Relaxed structures from a DFT study of interstitial Na at the C core of the basal 30° Shockley partial in SiC (P63mc)

They can include metastable forms and reference structures, such as a clean host or a free molecule. Learned potentials proposed many of the starting structures, and made any amorphous part.

The defect in the dipole's cell (C448NaSi448, charge -1), relaxed in r2SCAN:
897
Lattice="19.1785 -20.1684 -0.681 18.2296 20.1684 0.7312 0 0 12.3107" pbc="T T T"
Si 17.15 0.312 0.034
Si 20.82 -2.2 0.137
C 15.398 -0.33 0.091
C 17.268 -17.957 0.189
Si 20.829 -17.333 0.191
C 20.887 -15.441 0.25
C 20.898 -5.353 0.245
Si 19.107 -4.73 0.233
C 19.054 -2.835 0.164
C 24.432 -2.8 0.188
Si 15.495 -2.218 0.199
Si 26.209 -2.137 0.198
C 15.552 -15.434 0.288
Si 19.113 -14.812 0.262
C 19.144 -12.914 0.298
C 24.504 -12.924 0.32
Si 15.588 -12.291 0.331
Si 20.928 -12.291 0.297
C 15.593 -10.404 0.329
C 20.933 -10.397 0.306
Si 17.371 -9.774 0.306
Si 22.715 -9.763 0.326
C 17.362 -7.879 0.288
C 22.707 -7.86 0.319
Si 15.583 -7.263 0.302
Si 20.919 -7.245 0.286
C 15.562 -5.375 0.276
Si 13.783 -4.757 0.315
Si 24.474 -4.696 0.28
C 13.74 -2.861 0.282
Si 10.236 -2.364 0.273
C 13.808 -12.904 0.37
C 10.257 -10.392 0.429
C 26.289 -10.4 0.386
Si 12.038 -9.777 0.379
C 12.032 -7.893 0.358
Si 10.252 -7.288 0.417
Si 26.285 -7.211 0.393
C 10.247 -5.411 0.418
C 26.281 -5.298 0.36
Si 28.071 -9.766 0.452
C 28.067 -7.854 0.476
Si 8.47 -4.793 0.488
Si 29.895 -4.698 0.542
C 8.474 -2.911 0.514
Si 8.525 0.305 0.466
C 31.673 -5.35 0.595
C 29.939 -2.801 0.603
Si 4.99 -2.221 0.639
C 3.216 -2.848 0.657
Si 31.753 -2.19 0.688
C 5.069 -0.329 0.731
C 31.879 -0.297 0.835
Si 3.316 0.316 0.766
Si 35.418 0.324 0.833
Si 30.143 0.346 0.91
C 3.422 2.203 0.865
Si 7.029 2.797 0.927
C 8.835 2.123 0.966
C 30.201 2.243 1.026
Si 33.739 2.844 0.961
C 7.088 4.691 0.996
Si 5.298 5.339 0.965
Si 7.112 7.863 1.045
Si 28.481 2.971 1.143
Si 10.695 5.297 1.124
Si 32.02 5.371 1.073
C 10.693 7.213 1.129
C 28.49 4.827 1.165
Si 26.711 5.418 1.242
C 26.709 7.296 1.234
Si 12.473 7.856 1.208
Si 28.49 7.901 1.175
C 12.465 9.756 1.216
Si 24.926 10.396 1.227
C 24.927 12.278 1.221
Si 12.472 12.924 1.246
C 24.997 2.252 1.316
C 12.499 4.687 1.26
C 23.182 4.752 1.323
Si 16.078 5.35 1.329
Si 21.405 5.371 1.343
C 16.054 7.246 1.285
C 21.385 7.263 1.31
Si 17.829 7.876 1.305
Si 23.155 7.895 1.285
C 17.818 9.765 1.291
C 23.149 9.775 1.265
Si 14.248 10.391 1.261
Si 19.596 10.398 1.291
C 14.253 12.291 1.279
C 19.602 12.291 1.296
Si 17.826 12.915 1.305
Si 23.156 12.906 1.266
C 17.851 14.803 1.335
C 23.171 14.788 1.295
Si 16.079 15.439 1.335
Si 21.405 15.429 1.331
Si 25.075 0.352 1.438
C 14.343 2.194 1.421
C 19.706 2.216 1.428
Si 12.526 2.793 1.35
Si 17.919 2.838 1.426
Si 23.224 2.864 1.372
C 17.867 4.726 1.359
C 16.13 17.333 1.396
Si 17.919 17.966 1.411
C 23.343 -0.298 1.528
Si 19.809 0.321 1.537
C 17.999 19.859 1.489
C 18.061 -0.322 1.578
Si 14.463 0.305 1.604
C 19.929 -17.959 1.716
Si 18.166 -17.328 1.737
C 16.394 -2.846 1.739
C 21.731 -2.823 1.699
Si 18.153 -2.211 1.691
Si 23.503 -2.181 1.692
C 12.669 -0.337 1.72
C 18.215 -15.439 1.795
Si 16.448 -14.808 1.827
Si 21.793 -14.815 1.798
C 21.822 -12.914 1.835
Si 18.256 -12.293 1.841
C 18.261 -10.402 1.844
Si 20.04 -9.769 1.842
C 14.693 -7.88 1.85
C 20.031 -7.871 1.827
Si 18.249 -7.254 1.82
C 18.226 -5.365 1.784
C 23.582 -5.334 1.821
Si 16.443 -4.74 1.797
Si 21.784 -4.718 1.778
C 27.207 -2.72 1.817
Si 12.834 -2.231 1.816
C 16.474 -12.913 1.861
Si 12.927 -12.278 1.918
Si 23.609 -12.294 1.856
C 12.928 -10.398 1.91
C 23.611 -10.395 1.872
Si 14.704 -9.773 1.871
Si 25.394 -9.759 1.915
C 25.388 -7.846 1.921
Si 12.913 -7.268 1.886
Si 23.598 -7.23 1.863
C 12.891 -5.376 1.871
Si 11.111 -4.758 1.942
Si 27.192 -4.653 1.904
C 11.054 -2.814 1.942
Na 10.246 -0.383 1.938
Si 9.365 -9.777 1.976
C 9.362 -7.898 1.962
Si 7.587 -7.28 2.02
Si 28.965 -7.222 2.033
C 7.596 -5.402 2.041
C 28.975 -5.317 2.05
Si 5.833 -4.753 2.099
Si 7.656 -2.26 2.104
Si 29.052 -2.158 2.144
Si 32.581 -4.721 2.158
C 5.873 -2.858 2.153
C 32.631 -2.825 2.225
Si 2.344 -2.207 2.207
C 7.827 -0.358 2.163
Si 34.43 -2.199 2.262
C 2.417 -0.315 2.283
Si 0.664 0.322 2.309
Si 6.015 0.297 2.263
Si 27.636 0.55 2.348
C 34.519 -0.306 2.362
Si 32.762 0.332 2.4
C 6.121 2.178 2.435
Si 4.34 2.825 2.423
C 29.274 -0.293 2.454
C 32.844 2.219 2.495
C 4.393 4.717 2.487
Si 9.782 2.746 2.618
Si 31.094 2.861 2.567
C 9.791 4.653 2.631
C 31.125 4.75 2.617
Si 7.999 5.316 2.563
C 8.011 7.226 2.59
C 27.619 2.369 2.706
Si 29.372 5.416 2.696
C 29.378 7.295 2.706
Si 9.794 7.851 2.657
C 9.788 9.758 2.681
Si 11.569 10.395 2.745
Si 25.852 2.917 2.826
C 25.827 4.79 2.799
Si 13.398 5.335 2.8
Si 24.055 5.395 2.846
C 13.377 7.234 2.763
C 24.044 7.281 2.822
Si 15.156 7.867 2.812
Si 20.494 7.883 2.846
Si 25.819 7.901 2.778
C 15.145 9.76 2.806
C 20.486 9.769 2.828
C 25.816 9.776 2.759
Si 16.925 10.395 2.827
Si 22.261 10.401 2.808
C 11.569 12.302 2.771
C 16.931 12.291 2.839
C 22.266 12.288 2.808
Si 15.152 12.916 2.828
Si 20.493 12.914 2.835
C 11.619 2.143 2.9
C 22.356 2.229 2.93
C 15.193 4.715 2.869
C 20.528 4.735 2.894
Si 18.747 5.361 2.891
C 18.722 7.255 2.851
C 15.177 14.807 2.859
C 20.514 14.799 2.865
Si 18.746 15.436 2.883
C 18.793 17.329 2.939
C 26.054 -0.247 2.991
Si 22.448 0.335 3.048
C 17.039 2.206 2.975
Si 15.243 2.829 2.951
Si 20.578 2.848 2.953
C 15.408 -0.333 3.141
C 20.701 -0.312 3.095
Si 17.156 0.311 3.093
C 19.052 -2.835 3.244
Si 20.817 -2.199 3.217
C 17.268 -17.956 3.266
Si 20.832 -17.334 3.267
C 20.888 -15.442 3.327
Si 19.114 -14.813 3.339
C 20.897 -5.354 3.324
Si 19.106 -4.73 3.312
C 13.742 -2.868 3.342
C 24.449 -2.787 3.264
Si 15.496 -2.222 3.266
Si 26.237 -2.117 3.282
C 15.553 -15.434 3.365
C 13.809 -12.904 3.447
C 19.144 -12.914 3.375
C 24.503 -12.922 3.398
Si 15.589 -12.291 3.406
Si 20.928 -12.291 3.375
C 15.594 -10.404 3.403
C 20.933 -10.397 3.384
Si 17.371 -9.774 3.383
Si 22.715 -9.764 3.404
C 12.033 -7.893 3.436
C 17.362 -7.88 3.364
C 22.706 -7.862 3.397
Si 15.584 -7.264 3.379
Si 20.919 -7.245 3.365
C 15.563 -5.377 3.35
C 26.283 -5.298 3.435
Si 13.784 -4.761 3.389
Si 24.48 -4.69 3.357
Si 11.931 0.312 3.418
C 10.257 -10.39 3.506
C 26.289 -10.4 3.464
Si 12.038 -9.777 3.454
Si 28.071 -9.766 3.529
Si 10.253 -7.289 3.486
Si 26.285 -7.21 3.469
C 10.248 -5.412 3.493
C 28.067 -7.854 3.554
Si 8.471 -4.796 3.581
Si 29.893 -4.699 3.625
C 8.471 -2.917 3.642
Si 10.232 -2.356 3.648
C 31.672 -5.35 3.673
C 3.218 -2.846 3.729
C 29.935 -2.803 3.693
Si 4.994 -2.219 3.711
Si 31.748 -2.186 3.772
C 5.079 -0.327 3.778
Si 3.322 0.316 3.824
C 31.859 -0.293 3.931
Si 8.572 0.287 3.873
Si 35.421 0.324 3.911
C 3.425 2.202 3.941
Si 30.103 0.354 4.005
Si 7.022 2.81 4.016
Si 33.739 2.845 4.038
Si 5.296 5.341 4.043
C 8.81 2.149 4.083
C 30.204 2.241 4.11
C 7.082 4.699 4.076
Si 32.021 5.371 4.15
Si 7.112 7.862 4.123
C 10.239 -0.498 4.207
Si 28.475 2.927 4.23
C 28.486 4.802 4.246
Si 10.695 5.303 4.202
C 10.694 7.216 4.206
C 12.506 4.7 4.334
Si 26.714 5.413 4.32
C 26.711 7.293 4.311
Si 12.474 7.856 4.286
Si 28.489 7.904 4.253
C 12.466 9.756 4.294
C 23.15 9.775 4.342
Si 14.249 10.392 4.338
Si 24.926 10.397 4.304
C 24.928 12.28 4.297
Si 12.471 12.924 4.324
Si 23.156 12.907 4.341
C 24.997 2.261 4.39
Si 12.542 2.817 4.435
Si 23.225 2.865 4.447
C 17.866 4.725 4.437
C 23.182 4.753 4.4
Si 16.077 5.349 4.407
Si 21.405 5.372 4.42
C 16.053 7.246 4.363
C 21.385 7.264 4.387
Si 17.828 7.876 4.383
Si 23.155 7.895 4.362
C 17.818 9.765 4.369
Si 19.596 10.398 4.368
C 14.253 12.292 4.357
C 19.602 12.291 4.374
Si 17.826 12.915 4.382
C 17.851 14.803 4.413
C 23.172 14.79 4.368
Si 16.079 15.438 4.413
Si 21.406 15.43 4.406
Si 25.114 0.37 4.499
C 14.361 2.194 4.497
C 19.704 2.215 4.507
Si 17.917 2.836 4.506
C 16.131 17.332 4.473
Si 17.92 17.966 4.489
C 23.364 -0.289 4.588
Si 19.802 0.32 4.617
C 18 19.858 4.567
C 18.047 -0.321 4.66
Si 14.574 0.302 4.69
C 19.931 -17.96 4.793
Si 18.167 -17.329 4.814
C 16.386 -2.844 4.818
C 21.735 -2.82 4.773
Si 18.148 -2.21 4.77
Si 23.507 -2.174 4.764
C 12.897 -0.381 4.824
C 18.216 -15.439 4.873
Si 16.448 -14.808 4.905
Si 21.79 -14.812 4.878
C 16.473 -12.912 4.939
C 21.821 -12.912 4.913
Si 18.255 -12.293 4.918
Si 23.609 -12.295 4.935
C 18.261 -10.402 4.921
Si 14.71 -9.781 4.948
Si 20.04 -9.769 4.92
C 14.707 -7.896 4.927
C 20.03 -7.872 4.905
Si 18.248 -7.255 4.897
Si 23.599 -7.23 4.938
C 12.931 -5.423 4.95
C 18.223 -5.365 4.862
C 23.583 -5.334 4.895
Si 16.439 -4.74 4.875
Si 21.786 -4.717 4.855
C 27.198 -2.731 4.898
Si 12.893 -2.275 4.903
Si 12.928 -12.278 4.995
C 12.93 -10.398 4.987
C 23.611 -10.395 4.95
Si 25.395 -9.758 4.993
C 9.364 -7.892 5.04
C 25.389 -7.845 4.998
Si 12.932 -7.292 4.964
Si 11.158 -4.852 5.026
Si 27.189 -4.657 4.983
C 11.182 -3.02 5.045
Si 9.366 -9.774 5.054
Si 7.586 -7.282 5.099
Si 28.965 -7.224 5.111
C 7.587 -5.408 5.122
C 28.973 -5.321 5.129
Si 5.823 -4.758 5.178
Si 32.582 -4.722 5.234
C 5.839 -2.872 5.234
Si 7.594 -2.255 5.197
Si 29.023 -2.147 5.223
C 32.636 -2.828 5.301
Si 2.35 -2.207 5.285
Si 34.432 -2.199 5.338
C 7.607 -0.366 5.295
C 2.434 -0.315 5.359
C 34.525 -0.307 5.436
Si 0.671 0.321 5.386
Si 5.918 0.308 5.358
C 29.16 -0.262 5.516
Si 32.773 0.333 5.469
C 6.099 2.188 5.516
Si 4.331 2.835 5.502
C 32.847 2.221 5.572
Si 31.098 2.863 5.641
C 4.388 4.723 5.566
Si 8.003 5.315 5.639
Si 9.804 2.755 5.688
C 9.798 4.66 5.709
C 31.127 4.752 5.693
C 8.011 7.226 5.668
Si 9.794 7.851 5.736
C 27.59 2.372 5.78
Si 29.374 5.418 5.765
C 13.377 7.234 5.843
C 29.379 7.296 5.78
C 9.788 9.758 5.758
C 25.816 9.778 5.836
Si 11.57 10.395 5.823
C 11.569 12.302 5.848
C 10.249 -0.516 5.906
Si 25.838 2.928 5.901
C 25.821 4.797 5.879
Si 13.397 5.334 5.885
Si 24.052 5.399 5.923
C 18.723 7.255 5.928
C 24.043 7.283 5.899
Si 15.155 7.867 5.89
Si 20.495 7.883 5.924
Si 25.819 7.901 5.855
C 15.144 9.76 5.884
C 20.486 9.769 5.906
Si 16.925 10.395 5.905
Si 22.262 10.401 5.885
C 16.931 12.29 5.916
C 22.267 12.29 5.885
Si 15.152 12.916 5.905
Si 20.494 12.914 5.912
C 15.178 14.806 5.936
C 20.516 14.8 5.942
C 25.947 -0.285 6.047
C 11.64 2.152 5.951
C 22.36 2.229 6.008
Si 15.241 2.829 6.034
Si 20.58 2.847 6.03
C 15.192 4.716 5.951
C 20.529 4.735 5.971
Si 18.748 5.361 5.968
Si 18.747 15.437 5.96
C 18.795 17.33 6.016
Si 22.46 0.335 6.116
Si 27.59 0.554 6.143
C 17.039 2.206 6.058
C 20.71 -0.311 6.168
Si 11.874 0.268 6.239
Si 17.162 0.313 6.196
C 17.267 -17.957 6.344
Si 20.83 -17.333 6.346
C 19.055 -2.835 6.319
C 24.432 -2.8 6.343
Si 20.821 -2.2 6.292
C 15.419 -0.332 6.261
C 15.552 -15.434 6.443
C 20.887 -15.441 6.405
Si 19.114 -14.812 6.417
C 17.364 -7.881 6.443
Si 20.92 -7.245 6.442
C 15.567 -5.38 6.432
C 20.898 -5.353 6.4
Si 19.108 -4.73 6.388
Si 24.474 -4.696 6.435
C 13.755 -2.872 6.446
Si 15.504 -2.221 6.36
Si 26.209 -2.137 6.354
C 13.808 -12.905 6.524
C 19.144 -12.914 6.453
C 24.505 -12.926 6.475
Si 15.588 -12.291 6.486
Si 20.929 -12.291 6.453
C 15.594 -10.405 6.484
C 20.934 -10.397 6.461
C 26.289 -10.4 6.541
Si 12.038 -9.779 6.534
Si 17.372 -9.775 6.462
Si 22.715 -9.763 6.482
C 12.033 -7.896 6.514
C 22.707 -7.86 6.474
Si 15.586 -7.266 6.458
Si 26.285 -7.211 6.548
C 26.281 -5.298 6.515
Si 13.789 -4.764 6.474
Si 10.249 -2.32 6.505
C 10.257 -10.393 6.584
Si 28.071 -9.766 6.607
C 28.067 -7.854 6.632
Si 10.252 -7.293 6.574
C 10.248 -5.421 6.578
Si 8.477 -4.791 6.648
Si 29.895 -4.698 6.698
C 8.487 -2.912 6.684
Si 8.659 0.255 6.743
C 31.673 -5.35 6.75
C 3.214 -2.848 6.812
C 29.939 -2.801 6.758
Si 4.989 -2.221 6.796
Si 31.753 -2.19 6.843
C 5.065 -0.329 6.889
Si 3.315 0.316 6.921
C 31.879 -0.297 6.99
Si 35.417 0.324 6.988
C 3.421 2.203 7.021
Si 30.143 0.346 7.065
C 8.847 2.117 7.137
Si 7.043 2.787 7.085
Si 33.739 2.845 7.116
Si 5.301 5.336 7.121
C 30.201 2.243 7.181
C 7.091 4.686 7.152
Si 32.019 5.371 7.228
Si 7.113 7.862 7.201
Si 28.481 2.971 7.298
C 28.49 4.827 7.32
Si 10.696 5.299 7.282
C 10.694 7.215 7.285
Si 28.49 7.901 7.33
C 12.5 4.688 7.415
Si 26.711 5.418 7.397
C 16.054 7.247 7.441
C 26.709 7.296 7.389
Si 12.473 7.857 7.365
Si 23.154 7.894 7.44
C 12.465 9.757 7.371
C 17.818 9.765 7.446
C 23.149 9.774 7.42
Si 14.249 10.392 7.416
Si 19.596 10.398 7.446
Si 24.926 10.396 7.382
C 14.253 12.292 7.435
C 24.927 12.277 7.375
Si 12.472 12.925 7.402
Si 23.155 12.906 7.421
C 23.171 14.788 7.45
C 24.997 2.252 7.472
Si 12.523 2.792 7.508
Si 23.224 2.864 7.528
C 17.867 4.727 7.515
C 23.182 4.752 7.478
Si 16.079 5.351 7.485
Si 21.405 5.371 7.499
C 21.385 7.263 7.465
Si 17.829 7.876 7.46
C 19.602 12.291 7.451
Si 17.826 12.915 7.46
C 17.851 14.803 7.49
Si 16.079 15.439 7.49
Si 21.405 15.429 7.486
Si 25.075 0.352 7.594
C 14.342 2.191 7.577
C 19.708 2.216 7.584
Si 17.92 2.838 7.583
C 16.129 17.333 7.55
Si 17.918 17.966 7.565
C 17.997 19.859 7.642
C 18.069 -0.323 7.738
C 23.344 -0.297 7.684
Si 19.814 0.321 7.694
Si 18.158 -2.211 7.848
Si 23.503 -2.181 7.847
Si 14.463 0.301 7.764
C 19.927 -17.959 7.87
Si 18.165 -17.328 7.891
C 18.229 -5.367 7.94
Si 21.784 -4.718 7.934
C 16.402 -2.849 7.896
C 21.731 -2.823 7.854
C 12.674 -0.357 7.864
C 18.215 -15.438 7.95
Si 16.448 -14.808 7.982
Si 21.793 -14.816 7.954
C 16.474 -12.913 8.016
C 21.822 -12.915 7.99
Si 18.255 -12.293 7.996
Si 23.609 -12.295 8.011
C 18.262 -10.402 7.999
C 23.611 -10.395 8.027
Si 14.705 -9.775 8.026
Si 20.041 -9.769 7.997
C 14.695 -7.883 8.005
C 20.032 -7.872 7.982
Si 12.915 -7.273 8.041
Si 18.25 -7.256 7.975
Si 23.598 -7.23 8.018
C 12.896 -5.385 8.026
C 23.582 -5.334 7.977
Si 16.447 -4.743 7.953
C 27.207 -2.72 7.972
Si 12.837 -2.24 7.971
Si 12.927 -12.279 8.074
C 12.929 -10.4 8.065
Si 9.364 -9.78 8.131
Si 25.394 -9.759 8.071
C 9.36 -7.904 8.117
C 25.388 -7.846 8.076
Si 11.116 -4.767 8.098
Si 27.192 -4.653 8.06
C 11.074 -2.839 8.104
Si 7.587 -7.281 8.174
Si 28.965 -7.222 8.188
C 7.594 -5.405 8.195
C 28.975 -5.317 8.206
Si 5.833 -4.753 8.254
Si 32.581 -4.721 8.313
C 5.87 -2.86 8.308
Si 7.656 -2.262 8.26
Si 29.052 -2.158 8.299
C 7.816 -0.373 8.327
C 32.631 -2.825 8.381
Si 2.339 -2.208 8.361
Si 34.43 -2.199 8.418
C 2.409 -0.316 8.434
Si 6.012 0.292 8.415
C 34.519 -0.306 8.517
Si 0.659 0.322 8.462
Si 27.636 0.55 8.503
C 29.274 -0.293 8.61
Si 32.762 0.332 8.555
C 6.12 2.174 8.589
Si 4.34 2.824 8.578
C 4.393 4.715 8.642
C 32.844 2.219 8.651
Si 31.093 2.861 8.722
Si 8.001 5.314 8.717
C 8.011 7.226 8.745
Si 9.783 2.737 8.765
C 9.791 4.652 8.786
C 31.125 4.75 8.772
Si 9.794 7.852 8.813
C 9.788 9.758 8.836
C 27.619 2.369 8.862
Si 29.372 5.415 8.852
C 13.378 7.234 8.918
C 29.378 7.294 8.862
Si 25.819 7.9 8.934
C 25.815 9.774 8.914
Si 11.569 10.395 8.901
C 11.569 12.302 8.926
C 11.608 2.136 9.044
Si 25.852 2.917 8.981
C 15.193 4.715 9.024
C 20.528 4.736 9.05
C 25.827 4.79 8.955
Si 13.398 5.334 8.956
Si 18.747 5.361 9.046
Si 24.055 5.395 9.001
C 18.722 7.255 9.006
C 24.044 7.28 8.977
Si 15.156 7.868 8.968
Si 20.494 7.883 9.002
C 15.145 9.76 8.961
C 20.486 9.769 8.984
Si 16.925 10.395 8.983
Si 22.261 10.4 8.963
C 16.931 12.291 8.994
C 22.266 12.288 8.962
Si 15.152 12.917 8.983
Si 20.493 12.913 8.99
C 15.177 14.807 9.014
C 20.513 14.798 9.019
Si 18.745 15.436 9.038
C 26.054 -0.247 9.147
C 17.039 2.206 9.13
C 22.357 2.229 9.086
Si 15.242 2.827 9.105
Si 20.578 2.848 9.108
C 18.79 17.328 9.094
Si 17.157 0.311 9.248
Si 22.449 0.335 9.204
C 15.411 -0.335 9.293
C 20.703 -0.312 9.252
C 17.268 -17.956 9.422
Si 20.829 -17.333 9.421
C 19.054 -2.835 9.401
C 24.449 -2.787 9.419
Si 15.5 -2.224 9.42
Si 20.818 -2.199 9.373
Si 26.237 -2.117 9.437
Si 11.795 0.26 9.444
C 15.553 -15.434 9.52
C 20.887 -15.441 9.482
Si 19.113 -14.812 9.495
C 19.144 -12.914 9.53
Si 20.928 -12.291 9.53
C 20.933 -10.397 9.539
Si 17.372 -9.775 9.538
C 17.363 -7.881 9.519
Si 15.585 -7.265 9.534
Si 20.919 -7.246 9.52
C 15.566 -5.379 9.505
C 20.897 -5.354 9.48
Si 13.788 -4.764 9.542
Si 19.108 -4.73 9.468
Si 24.48 -4.69 9.513
C 13.751 -2.873 9.493
C 13.809 -12.905 9.602
C 24.503 -12.923 9.553
Si 15.589 -12.291 9.562
C 15.594 -10.405 9.559
C 26.289 -10.4 9.619
Si 12.038 -9.779 9.61
Si 22.715 -9.764 9.559
C 12.033 -7.896 9.591
C 22.706 -7.862 9.552
Si 10.252 -7.295 9.64
Si 26.285 -7.21 9.624
C 10.246 -5.424 9.643
C 26.283 -5.298 9.591
C 10.257 -10.392 9.662
Si 28.071 -9.766 9.685
C 28.067 -7.854 9.709
Si 8.473 -4.798 9.732
Si 10.227 -2.319 9.732
C 31.672 -5.35 9.829
Si 29.893 -4.699 9.78
C 8.474 -2.924 9.787
C 29.935 -2.803 9.848
C 3.211 -2.849 9.882
Si 4.985 -2.222 9.86
Si 31.748 -2.186 9.928
C 5.057 -0.329 9.92
Si 8.584 0.267 9.949
Si 3.309 0.316 9.973
C 31.859 -0.293 10.087
Si 35.42 0.324 10.066
C 3.421 2.202 10.095
Si 30.103 0.354 10.161
C 8.809 2.137 10.228
Si 7.025 2.805 10.166
Si 33.739 2.845 10.193
C 7.083 4.697 10.231
Si 5.297 5.34 10.198
C 10.213 -0.508 10.294
C 30.204 2.24 10.265
Si 32.02 5.371 10.305
Si 7.112 7.862 10.278
Si 28.475 2.927 10.385
C 28.486 4.802 10.402
Si 10.696 5.301 10.353
C 10.694 7.216 10.36
Si 12.474 7.856 10.441
Si 28.489 7.903 10.408
C 12.466 9.756 10.449
C 24.997 2.261 10.546
C 12.504 4.694 10.485
Si 26.713 5.412 10.476
C 16.053 7.245 10.518
C 21.384 7.264 10.543
C 26.71 7.293 10.467
Si 17.828 7.876 10.538
Si 23.154 7.894 10.517
C 17.818 9.765 10.524
C 23.149 9.774 10.497
Si 14.249 10.392 10.494
Si 19.596 10.398 10.524
Si 24.926 10.396 10.459
C 14.253 12.292 10.512
C 19.602 12.29 10.529
C 24.927 12.278 10.452
Si 12.471 12.924 10.479
Si 17.826 12.915 10.538
Si 23.155 12.906 10.496
C 23.17 14.788 10.522
C 14.357 2.193 10.648
Si 12.537 2.804 10.57
Si 23.225 2.865 10.603
C 17.866 4.725 10.593
C 23.182 4.753 10.555
Si 16.077 5.349 10.562
Si 21.405 5.372 10.576
C 17.851 14.803 10.568
Si 16.079 15.438 10.568
Si 21.404 15.429 10.56
C 16.13 17.332 10.628
Si 17.919 17.966 10.644
C 23.364 -0.289 10.745
Si 25.114 0.37 10.654
C 19.704 2.215 10.662
Si 17.916 2.836 10.66
C 17.999 19.858 10.723
C 18.045 -0.321 10.815
Si 14.546 0.301 10.818
Si 19.8 0.32 10.772
C 19.931 -17.96 10.948
C 21.736 -2.82 10.93
Si 18.147 -2.21 10.926
Si 23.508 -2.174 10.92
C 12.857 -0.375 10.896
Si 18.167 -17.329 10.97
C 18.215 -15.439 11.028
Si 21.789 -14.811 11.033
C 18.223 -5.365 11.018
Si 16.439 -4.739 11.031
Si 21.786 -4.717 11.01
C 16.386 -2.844 10.973
Si 12.883 -2.267 11.035
Si 16.448 -14.808 11.06
C 16.473 -12.912 11.094
C 21.82 -12.912 11.068
Si 18.255 -12.293 11.074
Si 23.608 -12.294 11.09
C 12.929 -10.398 11.143
C 18.261 -10.402 11.077
C 23.611 -10.395 11.105
Si 14.709 -9.78 11.104
Si 20.04 -9.769 11.075
Si 25.394 -9.758 11.148
C 14.706 -7.895 11.083
C 20.03 -7.872 11.06
Si 12.932 -7.292 11.118
Si 18.247 -7.255 11.053
Si 23.599 -7.23 11.094
C 12.93 -5.423 11.102
C 23.584 -5.334 11.051
Si 27.189 -4.657 11.138
C 11.175 -3.02 11.147
C 27.198 -2.731 11.054
Si 12.928 -12.278 11.151
Si 9.366 -9.774 11.21
C 9.364 -7.893 11.196
C 25.389 -7.845 11.153
Si 11.156 -4.852 11.164
Si 7.585 -7.283 11.253
Si 28.965 -7.224 11.266
C 7.585 -5.41 11.273
C 28.973 -5.321 11.284
Si 5.82 -4.761 11.33
Si 7.583 -2.264 11.327
Si 32.582 -4.722 11.39
C 5.831 -2.875 11.384
Si 2.349 -2.208 11.44
Si 29.023 -2.147 11.378
C 7.567 -0.374 11.37
C 32.636 -2.828 11.456
Si 34.432 -2.199 11.494
C 2.432 -0.315 11.515
Si 0.67 0.321 11.541
Si 5.89 0.309 11.488
C 34.526 -0.307 11.592
Si 32.774 0.333 11.624
C 29.16 -0.262 11.671
C 6.094 2.188 11.666
C 32.847 2.221 11.728
Si 4.327 2.837 11.655
C 4.387 4.724 11.721
Si 9.8 2.758 11.827
Si 31.098 2.863 11.796
C 31.127 4.752 11.849
Si 8.002 5.316 11.792
C 8.011 7.226 11.823
C 27.59 2.372 11.935
C 9.797 4.661 11.86
Si 29.374 5.418 11.921
C 29.379 7.296 11.936
Si 9.794 7.851 11.89
C 9.788 9.757 11.914
C 10.222 -0.509 11.991
C 25.821 4.797 12.034
Si 13.395 5.33 12.036
C 13.376 7.231 11.997
Si 15.154 7.866 12.045
Si 25.819 7.901 12.011
C 15.144 9.759 12.039
C 25.816 9.777 11.991
Si 11.57 10.394 11.978
Si 22.262 10.401 12.041
C 11.569 12.301 12.004
C 22.267 12.289 12.04
C 11.638 2.161 12.1
Si 25.838 2.928 12.056
C 15.191 4.714 12.104
C 20.529 4.735 12.127
Si 18.748 5.361 12.123
Si 24.052 5.399 12.079
C 18.722 7.255 12.084
C 24.043 7.283 12.055
Si 20.495 7.883 12.079
C 20.486 9.769 12.061
Si 16.925 10.394 12.06
C 16.931 12.29 12.072
Si 15.152 12.916 12.061
Si 20.493 12.914 12.068
C 15.178 14.806 12.092
C 20.515 14.8 12.097
Si 18.747 15.436 12.116
C 25.947 -0.285 12.203
C 17.036 2.206 12.212
C 22.36 2.229 12.163
Si 15.238 2.827 12.184
Si 20.58 2.847 12.185
C 18.795 17.329 12.172
C 20.709 -0.312 12.324
Si 11.886 0.289 12.308
Si 22.459 0.335 12.271
Si 27.59 0.554 12.299
